Relaxed surfaces of Zr3PtC (Cmcm)

Miller indices refer to the conventional cell with roughly a = 3.4 Å, b = 11.8 Å, c = 9.0 Å. A slab's termination, or an adsorbate's site, needn't be the most stable one. Unless it was free, the lattice is the bulk crystal's, which may come from another functional.

A (130) slab (8 C, 8 Pt and 24 Zr atoms), relaxed in r2SCAN+rVV10:
40
Lattice="7.706 0 0 0 8.9611 0 0 0 23.8674" pbc="T T F"
Pt 2.249 6.721 7.727
Zr 4.983 6.721 7.771
Zr 7.7 4.959 7.911
Zr 7.7 8.483 7.911
C 5.548 4.496 8.155
C 5.548 8.946 8.155
Zr 3.293 0.487 8.481
Zr 3.293 3.994 8.481
Zr 5.996 2.24 8.597
Pt 1.087 2.24 8.709
Pt 0.048 6.721 9.906
Zr 2.866 6.721 10.288
Zr 5.58 5.021 10.435
Zr 5.58 8.421 10.435
C 3.343 0.023 10.665
C 3.343 4.458 10.665
Zr 1.101 0.504 10.929
Zr 1.101 3.976 10.929
Zr 3.876 2.24 11.152
Pt 6.657 2.24 11.228
Pt 5.456 6.721 12.639
Zr 0.532 6.721 12.715
Zr 3.307 4.985 12.938
Zr 3.307 8.457 12.938
C 1.064 4.504 13.202
C 1.064 8.938 13.202
Zr 6.534 0.541 13.433
Zr 6.534 3.94 13.433
Zr 1.542 2.24 13.579
Pt 4.36 2.24 13.961
Pt 3.321 6.721 15.158
Zr 6.117 6.721 15.27
Zr 1.115 4.967 15.386
Zr 1.115 8.474 15.386
C 6.566 0.015 15.713
C 6.566 4.465 15.713
Zr 4.414 0.478 15.956
Zr 4.414 4.002 15.956
Pt 2.158 2.24 16.141
Zr 7.13 2.24 16.096

A (130) slab with CO added as an adsorbate (9 C, 1 O, 8 Pt and 24 Zr atoms), relaxed in r2SCAN+rVV10 with the first 20 atoms held:
42
Lattice="7.706 0 0 0 8.9611 0 0 0 23.8674" pbc="T T F"
Pt 2.249 6.721 6.477
Zr 4.983 6.721 6.521
Zr 7.7 4.959 6.661
Zr 7.7 8.483 6.661
C 5.548 4.496 6.905
C 5.548 8.946 6.905
Zr 3.293 0.487 7.231
Zr 3.293 3.994 7.231
Zr 5.996 2.24 7.347
Pt 1.087 2.24 7.459
Pt 0.048 6.721 8.656
Zr 2.866 6.721 9.038
Zr 5.58 5.021 9.185
Zr 5.58 8.421 9.185
C 3.343 0.023 9.415
C 3.343 4.458 9.415
Zr 1.101 0.504 9.679
Zr 1.101 3.976 9.679
Zr 3.876 2.24 9.902
Pt 6.657 2.24 9.978
Pt 5.499 6.729 11.378
Zr 0.562 6.719 11.459
Zr 3.325 4.99 11.705
Zr 3.318 8.447 11.707
C 1.075 4.491 11.959
C 1.066 8.949 11.97
Zr 6.527 0.553 12.202
Zr 6.53 3.914 12.204
Zr 1.571 2.24 12.331
Pt 4.361 2.266 12.648
Pt 3.299 6.691 13.917
Zr 6.057 6.721 13.995
Zr 1.114 4.947 14.131
Zr 1.11 8.475 14.146
C 6.615 4.546 14.357
C 6.62 8.951 14.394
Zr 4.469 0.555 14.874
Pt 2.078 2.166 14.879
Zr 4.499 3.931 14.877
Zr 7.069 2.225 15.028
C 5.016 2.074 16.129
O 5.636 3.146 16.599

A (130) slab with CO added as an adsorbate (9 C, 1 O, 8 Pt and 24 Zr atoms), relaxed in r2SCAN+rVV10 with the first 20 atoms held:
42
Lattice="7.706 0 0 0 8.9611 0 0 0 23.8674" pbc="T T F"
Pt 2.249 6.721 6.477
Zr 4.983 6.721 6.521
Zr 7.7 4.959 6.661
Zr 7.7 8.483 6.661
C 5.548 4.496 6.905
C 5.548 8.946 6.905
Zr 3.293 0.487 7.231
Zr 3.293 3.994 7.231
Zr 5.996 2.24 7.347
Pt 1.087 2.24 7.459
Pt 0.048 6.721 8.656
Zr 2.866 6.721 9.038
Zr 5.58 5.021 9.185
Zr 5.58 8.421 9.185
C 3.343 0.023 9.415
C 3.343 4.458 9.415
Zr 1.101 0.504 9.679
Zr 1.101 3.976 9.679
Zr 3.876 2.24 9.902
Pt 6.657 2.24 9.978
Pt 5.457 6.721 11.356
Zr 0.549 6.721 11.485
Zr 3.305 4.982 11.707
Zr 3.305 8.46 11.707
C 1.048 4.482 11.964
C 1.048 8.959 11.964
Zr 6.498 0.56 12.173
Zr 6.498 3.92 12.173
Zr 1.531 2.24 12.361
Pt 4.316 2.24 12.766
Pt 3.291 6.721 13.921
Zr 6.095 6.72 13.958
Zr 1.092 4.91 14.138
Zr 1.092 8.53 14.138
C 6.553 4.495 14.393
C 6.553 8.946 14.393
Zr 4.419 0.398 14.8
Zr 4.418 4.083 14.8
Zr 6.945 2.239 14.893
Pt 2.04 2.238 14.981
O 5.03 2.239 16.012
C 3.665 2.24 16.125
